Relaxed structures: Ibam Ba2ZnBi2(010) on Fm-3m Cs2ZrCl6(100)

1 cell of Ba2ZnBi2(010) on 1 of Cs2ZrCl6(100), with [001] along [011]; the film is strained by +2.8% and −0.1% in the plane and −0.4% along its normal. The learned potential PET-MAD placed the film on the substrate, for up to three pairs of terminations. DFT then relaxed up to 6 Å on each side of the interface, with the rest of the substrate held and the rest of the film rigid, and the same atoms of each slab alone.

The interface (16 Ba, 16 Bi, 24 Cl, 8 Cs, 8 Zn and 4 Zr atoms), relaxed in r2SCAN+rVV10:
76
Lattice="7.2954 0 0 0 7.2954 0 0 0 64" pbc="T T F"
Cl 3.64 3.64 7.767
Cs 3.635 7.294 8.006
Cl 1.911 1.891 10.291
Cl 5.386 1.891 10.279
Zr 3.651 3.646 10.261
Cl 1.902 5.39 10.285
Cl 5.387 5.397 10.277
Cl 3.653 3.646 12.738
Cs 0.006 3.647 12.865
Cs 3.65 7.293 12.919
Cl 7.293 7.291 13.023
Zr 0 0 15.498
Cl 1.75 1.75 15.498
Cl 5.546 1.75 15.498
Cl 1.75 5.546 15.498
Cl 5.546 5.546 15.498
Cl 0 0 17.973
Cs 3.648 0 18.078
Cs 0 3.648 18.078
Cl 3.648 3.648 18.182
Cl 1.898 1.898 20.657
Cl 5.397 1.898 20.657
Zr 3.648 3.648 20.657
Cl 1.898 5.397 20.657
Cl 5.397 5.397 20.657
Cl 3.65 3.652 23.132
Cs 0.002 3.662 23.217
Cl 0.003 0.015 23.345
Cs 3.653 0.006 23.262
Zr 0.007 0.023 25.807
Cl 5.534 1.743 25.845
Cl 1.747 1.77 25.765
Cl 1.776 5.596 25.843
Cl 5.564 5.57 25.782
Cs 0.016 3.672 27.986
Cl 0.018 0.033 28.363
Ba 5.481 1.504 31.009
Ba 1.858 5.91 31
Bi 1.883 2.264 31.21
Bi 5.458 5.15 31.207
Zn 0.023 3.71 32.823
Zn 3.671 3.711 32.851
Bi 5.504 2.175 34.467
Bi 1.838 5.245 34.466
Ba 1.844 1.603 34.773
Ba 5.498 5.816 34.773
Ba 5.502 2.209 38.074
Ba 1.845 5.215 38.078
Bi 1.864 1.564 38.386
Bi 5.486 5.857 38.389
Zn 0.022 0.068 40.002
Zn 3.672 0.066 40.011
Bi 5.509 1.568 41.623
Bi 1.837 5.862 41.624
Ba 1.852 2.213 41.936
Ba 5.494 5.215 41.937
Ba 5.492 1.567 45.24
Ba 1.854 5.857 45.236
Bi 5.511 5.212 45.548
Bi 1.838 2.21 45.551
Zn 0.024 3.714 47.172
Zn 3.669 3.715 47.163
Bi 5.485 2.215 48.785
Bi 1.862 5.215 48.784
Ba 1.846 1.568 49.098
Ba 5.5 5.861 49.098
Ba 5.502 2.209 52.397
Ba 1.845 5.215 52.401
Bi 1.85 1.58 52.736
Bi 5.5 5.844 52.739
Zn 0.028 0.067 54.325
Zn 3.677 0.069 54.322
Bi 5.501 1.575 55.967
Bi 1.857 5.858 55.969
Ba 1.847 2.142 56.216
Ba 5.5 5.293 56.223

The strained slab of Ibam Ba2ZnBi2(010) alone (16 Ba, 16 Bi and 8 Zn atoms), relaxed in r2SCAN+rVV10:
40
Lattice="7.2954 0 0 0 7.2954 0 0 0 38.4" pbc="T T F"
Ba 5.504 1.654 6.61
Ba 1.855 5.819 6.612
Bi 1.856 2.229 6.814
Bi 5.504 5.245 6.815
Zn 0.033 3.736 8.454
Zn 3.68 3.736 8.453
Bi 5.504 2.223 10.079
Bi 1.856 5.243 10.082
Ba 1.857 1.603 10.371
Ba 5.503 5.862 10.374
Ba 5.509 2.22 13.687
Ba 1.852 5.226 13.691
Bi 1.871 1.575 13.999
Bi 5.493 5.868 14.002
Zn 0.029 0.079 15.615
Zn 3.679 0.077 15.624
Bi 5.517 1.579 17.235
Bi 1.844 5.873 17.237
Ba 1.859 2.224 17.549
Ba 5.501 5.226 17.55
Ba 1.861 5.868 20.848
Ba 5.499 1.578 20.853
Bi 1.845 2.22 21.164
Bi 5.518 5.223 21.161
Zn 0.031 3.725 22.785
Zn 3.676 3.726 22.776
Bi 5.492 2.226 24.398
Bi 1.869 5.226 24.397
Ba 1.853 1.579 24.711
Ba 5.507 5.872 24.711
Ba 5.509 2.22 28.01
Ba 1.852 5.226 28.014
Bi 1.857 1.59 28.349
Bi 5.507 5.855 28.352
Zn 0.035 0.078 29.938
Zn 3.684 0.08 29.935
Bi 5.508 1.586 31.58
Bi 1.864 5.869 31.582
Ba 1.854 2.152 31.828
Ba 5.507 5.304 31.835
